Relaxed crystal structures

La2Ni3Pb2 (R-3m), relaxed in r2SCAN:
{"group": "R-3m", "cell": {"a": 5.536, "c": 17.589}, "sites": [["Ni", "9d", 0.5, 0, 0.5], ["La", "3a", 0, 0, 0], ["La", "3b", 0, 0, 0.5], ["Pb", "6c", 0, 0, 0.2853]]}

K2Ni3S2 (R-3m), relaxed in r2SCAN:
{"group": "R-3m", "cell": {"a": 5.656, "c": 17.793}, "sites": [["Ni", "9d", 0.5, 0, 0.5], ["K", "3a", 0, 0, 0], ["K", "3b", 0, 0, 0.5], ["S", "6c", 0, 0, 0.2453]]}

Ni3Bi2Se2 (R-3m), relaxed in r2SCAN:
{"group": "R-3m", "cell": {"a": 5.819, "c": 13.607}, "sites": [["Ni", "9d", 0.5, 0, 0.5], ["Bi", "3a", 0, 0, 0], ["Bi", "3b", 0, 0, 0.5], ["Se", "6c", 0, 0, 0.2795]]}

Ni3Pb2Bi2 (R-3m), relaxed in r2SCAN:
{"group": "R-3m", "cell": {"a": 5.229, "c": 20.468}, "sites": [["Ni", "9d", 0.5, 0, 0.5], ["Pb", "3a", 0, 0, 0], ["Pb", "3b", 0, 0, 0.5], ["Bi", "6c", 0, 0, 0.2718]]}

Ni3Pb2As2 (R-3m), relaxed in r2SCAN:
{"group": "R-3m", "cell": {"a": 5.409, "c": 14.803}, "sites": [["Ni", "9d", 0.5, 0, 0.5], ["Pb", "3a", 0, 0, 0], ["Pb", "3b", 0, 0, 0.5], ["As", "6c", 0, 0, 0.2833]]}
